Relaxed point defects in Ti12Co14Al33 (P4/mmm)

Each is one defect in a periodic cell, named by the atoms that it adds and removes. Nearby atoms may have rearranged, and its site needn't be the most stable one. Unless it was free, the lattice is the bulk crystal's, which may come from another functional.

One interstitial H atom (Al33Co14HTi12, net moment 2.2 μB), relaxed in r2SCAN with the lattice free:
60
Lattice="8.2849 0 0 0 8.2849 0 0 0 11.7507" pbc="T T T"
Co 4.12 0.001 0.01
H 8.262 0.001 0.01
Ti 1.516 1.54 0.01
Ti 6.724 1.54 0.01
Co 4.12 4.144 0.01
Co 8.262 4.144 0.01
Ti 1.516 6.748 0.01
Ti 6.724 6.748 0.01
Al 4.12 2.146 1.374
Al 2.122 4.144 1.374
Al 6.117 4.144 1.374
Al 4.12 6.141 1.374
Al 2.648 0.001 1.888
Al 5.591 0.001 1.888
Al 8.262 2.672 1.888
Al 8.262 5.616 1.888
Ti 8.262 0.001 2.111
Co 2.052 2.076 2.948
Co 6.188 2.076 2.948
Co 2.052 6.212 2.948
Co 6.188 6.212 2.948
Ti 4.12 4.144 3.309
Al 4.12 1.541 4.028
Al 1.517 4.144 4.028
Al 6.722 4.144 4.028
Al 4.12 6.747 4.028
Al 1.932 0.001 4.422
Al 6.308 0.001 4.422
Al 8.262 1.956 4.422
Al 8.262 6.332 4.422
Co 4.12 0.001 5.886
Co 8.262 0.001 5.886
Ti 2.313 2.337 5.886
Ti 5.926 2.337 5.886
Al 4.12 4.144 5.886
Co 8.262 4.144 5.886
Ti 2.313 5.951 5.886
Ti 5.926 5.951 5.886
Al 1.932 0.001 7.35
Al 6.308 0.001 7.35
Al 8.262 1.956 7.35
Al 8.262 6.332 7.35
Al 4.12 1.541 7.744
Al 1.517 4.144 7.744
Al 6.722 4.144 7.744
Al 4.12 6.747 7.744
Ti 4.12 4.144 8.462
Co 2.052 2.076 8.824
Co 6.188 2.076 8.824
Co 2.052 6.212 8.824
Co 6.188 6.212 8.824
Ti 8.262 0.001 9.661
Al 2.648 0.001 9.884
Al 5.591 0.001 9.884
Al 8.262 2.672 9.884
Al 8.262 5.616 9.884
Al 4.12 2.146 10.398
Al 2.122 4.144 10.398
Al 6.117 4.144 10.398
Al 4.12 6.141 10.398
